Relaxed structures: Hf8NiCu3

In Hf8NiCu3, every Cu atom was replaced by Co, Ag or Au. Each began in the structure of Hf8NiCu3, and the atoms and the lattice relaxed within its symmetry.

Hf8NiCu3 (P4/mmm), relaxed in PBEsol (VASP):
{"group": "P4/mmm", "cell": {"a": 3.138, "c": 21.727}, "sites": [["Cu", "1b", 0, 0, 0.5], ["Cu", "2h", 0.5, 0.5, 0.2469], ["Hf", "2g", 0, 0, 0.1683], ["Hf", "2g", 0, 0, 0.3263], ["Hf", "2h", 0.5, 0.5, 0.0736], ["Hf", "2h", 0.5, 0.5, 0.4211], ["Ni", "1a", 0, 0, 0]]}

Hf8NiCo3 (P4/mmm), spin-polarized, relaxed in PBEsol (VASP):
{"group": "P4/mmm", "cell": {"a": 3.144, "c": 20.686}, "sites": [["Co", "1b", 0, 0, 0.5], ["Co", "2h", 0.5, 0.5, 0.2514], ["Hf", "2g", 0, 0, 0.1763], ["Hf", "2g", 0, 0, 0.3261], ["Hf", "2h", 0.5, 0.5, 0.0769], ["Hf", "2h", 0.5, 0.5, 0.4251], ["Ni", "1a", 0, 0, 0]]}

Hf8NiAg3 (P4/mmm), relaxed in PBEsol (VASP):
{"group": "P4/mmm", "cell": {"a": 3.166, "c": 22.966}, "sites": [["Ag", "1b", 0, 0, 0.5], ["Ag", "2h", 0.5, 0.5, 0.242], ["Hf", "2g", 0, 0, 0.1573], ["Hf", "2g", 0, 0, 0.3269], ["Hf", "2h", 0.5, 0.5, 0.0689], ["Hf", "2h", 0.5, 0.5, 0.415], ["Ni", "1a", 0, 0, 0]]}

Hf8NiAu3 (P4/mmm), relaxed in PBEsol (VASP):
{"group": "P4/mmm", "cell": {"a": 3.189, "c": 22.546}, "sites": [["Au", "1b", 0, 0, 0.5], ["Au", "2h", 0.5, 0.5, 0.2432], ["Hf", "2g", 0, 0, 0.1596], ["Hf", "2g", 0, 0, 0.326], ["Hf", "2h", 0.5, 0.5, 0.0696], ["Hf", "2h", 0.5, 0.5, 0.4166], ["Ni", "1a", 0, 0, 0]]}

Hf8NiAu3 (P4/mmm), held on the lattice of Hf8NiCu3, relaxed in r2SCAN (VASP):
{"group": "P4/mmm", "cell": {"a": 3.156, "c": 21.975}, "sites": [["Au", "1b", 0, 0, 0.5], ["Au", "2h", 0.5, 0.5, 0.243], ["Hf", "2g", 0, 0, 0.1592], ["Hf", "2g", 0, 0, 0.3259], ["Hf", "2h", 0.5, 0.5, 0.0695], ["Hf", "2h", 0.5, 0.5, 0.4165], ["Ni", "1a", 0, 0, 0]]}

Hf8NiAu3 (P4/mmm), held on the lattice of Hf8NiCu3, relaxed in PBEsol (VASP):
{"group": "P4/mmm", "cell": {"a": 3.138, "c": 21.727}, "sites": [["Au", "1b", 0, 0, 0.5], ["Au", "2h", 0.5, 0.5, 0.2428], ["Hf", "2g", 0, 0, 0.1593], ["Hf", "2g", 0, 0, 0.3258], ["Hf", "2h", 0.5, 0.5, 0.0695], ["Hf", "2h", 0.5, 0.5, 0.4165], ["Ni", "1a", 0, 0, 0]]}
